Relaxed structures from a DFT study of the reaction B-O-H* + Hf(NMe2)4 → B-O-Hf(NMe2)3* + HNMe2 (next cycle's ligand exchange; following O-H* + BCl3 → O-BCl2* + HCl and then O-BCl2* + H2O → O-BCl(OH)* + HCl and then O-BCl(OH)* + H2O → O-B(OH)2* + HCl; the grafted B is bonded to one O of the surface) on α-cristobalite SiO2(101) with 4.9 single silanols per nm²

They can include metastable forms and reference structures, such as a clean host or a free molecule. Learned potentials proposed many of the starting structures, and made any amorphous part.

A slab (BC6H34HfN3O66Si32), relaxed in r2SCAN+rVV10 with the first 40 atoms held:
143
Lattice="12.8567 0 0 -2.0524 12.6918 0 0 0 30" pbc="T T F"
H 7.08 2.814 6
H 3.353 5.987 6
H -0.375 9.16 6
H 8.755 12.333 6
H 1.73 0.184 6.474
H 10.859 3.357 6.474
H 7.132 6.53 6.474
H 3.405 9.703 6.474
O 5.86 1.102 7.332
O 2.133 4.275 7.332
O 11.262 7.448 7.332
O 7.535 10.621 7.332
Si 6.589 2.542 7.355
Si 2.862 5.715 7.355
Si -0.866 8.888 7.355
Si 8.264 12.061 7.355
Si 2.254 0.294 7.843
O 9.266 0.518 7.774
Si 11.383 3.467 7.843
O 5.539 3.691 7.774
Si 7.656 6.64 7.843
O 1.812 6.864 7.774
Si 3.929 9.813 7.843
O 10.942 10.037 7.774
O 0 2.816 7.898
O 9.129 5.989 7.898
O 5.402 9.162 7.898
O 1.675 12.335 7.898
Si 5.232 0.017 8.345
O 2.383 1.84 8.29
Si 1.505 3.19 8.345
O 11.512 5.013 8.29
Si 10.634 6.363 8.345
O 7.785 8.186 8.29
Si 6.907 9.536 8.345
O 4.058 11.358 8.29
O 7.806 2.577 8.414
O 4.078 5.75 8.414
O 0.351 8.923 8.414
O 9.48 12.096 8.414
Si 9.111 1.723 8.845
O 10.408 2.682 8.861
Si 5.377 4.894 8.856
O 6.679 5.849 8.863
Si 1.645 8.062 8.851
O 2.953 9.014 8.868
Si 10.773 11.237 8.85
O -0.773 12.184 8.866
O 1.554 3.834 9.82
O 10.682 7.022 9.812
O 6.912 10.142 9.842
O 5.26 0.614 9.851
O 8.96 1.156 10.344
O 1.417 7.466 10.336
O 10.508 10.672 10.338
O 5.193 4.345 10.367
O 0.169 2.099 11.212
O 9.176 5.367 11.172
Si 9.995 6.761 11.238
Si 4.628 0.353 11.316
Si 0.908 3.538 11.262
O 5.461 8.542 11.349
Si 6.283 9.945 11.313
O 1.778 11.633 11.284
O -0.153 4.709 11.601
O 8.99 7.97 11.581
O 3.618 1.564 11.671
O 5.32 11.187 11.656
Si 9.46 1.418 11.861
Si 5.673 4.53 11.905
Si 1.892 7.639 11.872
O -0.347 10.158 11.942
Si 11.048 10.829 11.854
O 10.918 0.786 12.13
O 7.158 3.94 12.127
O 3.372 7.024 12.061
O 9.584 2.992 12.205
Si 8.704 4.335 12.333
O 5.76 6.096 12.326
O 2.017 9.194 12.276
Si 1.161 10.559 12.329
O -1.646 12.379 12.275
Si 12.48 1.094 12.37
O 2.068 3.571 12.386
O 11.146 6.719 12.373
Si 4.883 7.449 12.389
O 7.459 9.93 12.419
O 5.772 0.344 12.462
Si -0.405 5.837 12.733
O 8.382 0.71 12.813
Si 3.379 2.708 12.797
O 0.867 6.832 12.83
Si 8.771 9.055 12.764
Si 5.138 12.318 12.814
O 4.653 3.711 12.852
O 10.042 10.052 12.852
O -0.129 1.801 13.819
O 8.935 5.046 13.787
O 1.189 11.215 13.805
O 4.926 8.092 13.91
H 9.838 4.986 14.132
O -0.777 5.109 14.144
H 0.778 1.756 14.158
O 3.005 2.066 14.234
H 8.706 7.351 14.205
O 8.475 8.287 14.166
H -0.431 4.218 14.282
H 5.798 8.241 14.317
O 5.159 11.703 14.298
H 2.62 5.381 14.394
H 4.431 11.093 14.537
H 3.505 1.325 14.622
H 4.281 5.841 14.789
B 2.155 11.269 14.779
O 3.033 10.269 15.004
C 3.289 5.681 15.213
O 2.177 12.468 15.47
H 0.773 6.259 15.815
H 3.363 4.828 15.903
N 2.8 6.862 15.901
Hf 3.74 8.656 16.064
H 2.881 12.494 16.124
H 7.392 7.263 16.336
H 7.367 9.77 16.349
C 1.531 6.569 16.546
H 5.861 6.402 16.594
N 5.691 8.498 16.603
H 5.854 10.597 16.73
C 6.438 7.286 16.879
C 6.443 9.697 16.937
H 1.14 9.888 16.945
H 1.15 7.438 17.081
H 1.639 5.751 17.274
N 2.983 9.343 17.82
C 1.644 9.889 17.916
H 6.672 7.197 17.95
H 6.718 9.715 18.002
H 1.651 10.926 18.284
H 1.015 9.307 18.606
H 4.625 8.897 19.043
C 3.618 9.306 19.121
H 3.688 10.31 19.566
H 3.052 8.681 19.827

A slab (BC6H34HfN3O66Si32), relaxed in r2SCAN+rVV10 with the first 40 atoms held:
143
Lattice="12.8567 0 0 -2.0524 12.6918 0 0 0 30" pbc="T T F"
H 7.08 2.814 6
H 3.353 5.987 6
H -0.375 9.16 6
H 8.755 12.333 6
H 1.73 0.184 6.474
H 10.859 3.357 6.474
H 7.132 6.53 6.474
H 3.405 9.703 6.474
O 5.86 1.102 7.332
O 2.133 4.275 7.332
O 11.262 7.448 7.332
O 7.535 10.621 7.332
Si 6.589 2.542 7.355
Si 2.862 5.715 7.355
Si -0.866 8.888 7.355
Si 8.264 12.061 7.355
Si 2.254 0.294 7.843
O 9.266 0.518 7.774
Si 11.383 3.467 7.843
O 5.539 3.691 7.774
Si 7.656 6.64 7.843
O 1.812 6.864 7.774
Si 3.929 9.813 7.843
O 10.942 10.037 7.774
O 0 2.816 7.898
O 9.129 5.989 7.898
O 5.402 9.162 7.898
O 1.675 12.335 7.898
Si 5.232 0.017 8.345
O 2.383 1.84 8.29
Si 1.505 3.19 8.345
O 11.512 5.013 8.29
Si 10.634 6.363 8.345
O 7.785 8.186 8.29
Si 6.907 9.536 8.345
O 4.058 11.358 8.29
O 7.806 2.577 8.414
O 4.078 5.75 8.414
O 0.351 8.923 8.414
O 9.48 12.096 8.414
Si 9.112 1.724 8.844
Si 1.639 8.062 8.839
Si 10.774 11.237 8.848
O 10.41 2.681 8.861
Si 5.377 4.895 8.866
O 6.68 5.849 8.863
O 2.954 9.005 8.872
O -0.772 12.184 8.866
O 5.285 0.608 9.846
O 1.589 3.835 9.82
O 10.703 7.021 9.812
O 6.886 10.111 9.865
O 8.968 1.153 10.342
O 1.335 7.431 10.293
O 10.505 10.672 10.333
O 5.202 4.392 10.399
O 0.297 2.003 11.158
O 9.249 5.314 11.154
Si 10.059 6.71 11.248
Si 4.731 0.287 11.33
Si 0.989 3.46 11.263
O 1.991 11.516 11.327
Si 6.376 9.889 11.383
O 5.567 8.471 11.46
O 9.047 7.891 11.645
O 3.642 1.425 11.698
O -0.118 4.573 11.65
Si 9.537 1.396 11.838
O 3.402 6.909 11.798
Si 1.909 7.536 11.788
O -0.233 10.135 11.761
Si -1.705 10.783 11.812
O 5.394 11.082 11.844
Si 5.686 4.488 11.947
O 11.007 0.768 12.035
O 7.196 3.949 12.107
O 9.634 2.965 12.212
Si 12.565 1.036 12.324
Si 8.749 4.307 12.323
O 2.06 9.06 12.277
Si 1.247 10.47 12.323
O -1.564 12.321 12.288
O 5.921 0.393 12.415
O 2.15 3.478 12.386
O 11.234 6.642 12.358
Si 4.829 7.375 12.383
O 7.612 9.893 12.42
O 5.691 6.023 12.52
Si -0.342 5.74 12.743
O 8.524 0.662 12.83
Si 3.434 2.578 12.813
O 0.955 6.708 12.803
Si 8.911 9.011 12.807
O 10.207 9.976 12.844
O 4.719 3.569 12.854
Si 5.232 12.333 12.885
H 4.358 9.075 13.664
O -0.079 1.778 13.766
O 8.957 5.026 13.775
O 1.138 11.019 13.813
O 4.565 8.129 13.856
H 0.816 1.711 14.132
H 9.859 5.012 14.124
H 3.364 5.517 14.096
O -0.693 5.057 14.184
O 3.066 1.937 14.254
H -0.471 4.12 14.259
H 8.612 7.351 14.253
O 8.743 8.306 14.254
O 5.173 11.886 14.427
H 3.509 1.129 14.592
O 3.305 10.22 14.571
H 4.49 11.17 14.563
H 0.323 8.684 14.707
H 1.859 4.936 14.807
B 2.06 10.941 14.914
C 2.834 5.381 15.037
H -0.617 9.986 15.435
H 3.221 12.492 15.442
O 2.285 12.266 15.452
H 3.394 4.654 15.641
C 0.167 9.249 15.628
N 2.697 6.637 15.728
Hf 3.185 8.591 15.749
N 1.417 9.906 16.059
H -0.181 8.557 16.4
H 0.875 6.217 16.741
C 1.912 6.514 16.945
H 4.579 10.948 16.926
N 4.363 8.887 17.341
H 0.426 11.284 17.326
C 1.215 10.527 17.377
H 1.86 7.481 17.487
C 4.922 10.198 17.641
H 6.017 10.178 17.597
H 2.351 5.798 17.655
H 2.128 11.017 17.707
H 4.446 6.901 18.029
H 0.926 9.771 18.113
H 5.924 7.835 18.29
C 4.828 7.888 18.286
H 4.63 10.526 18.647
H 4.508 8.131 19.309
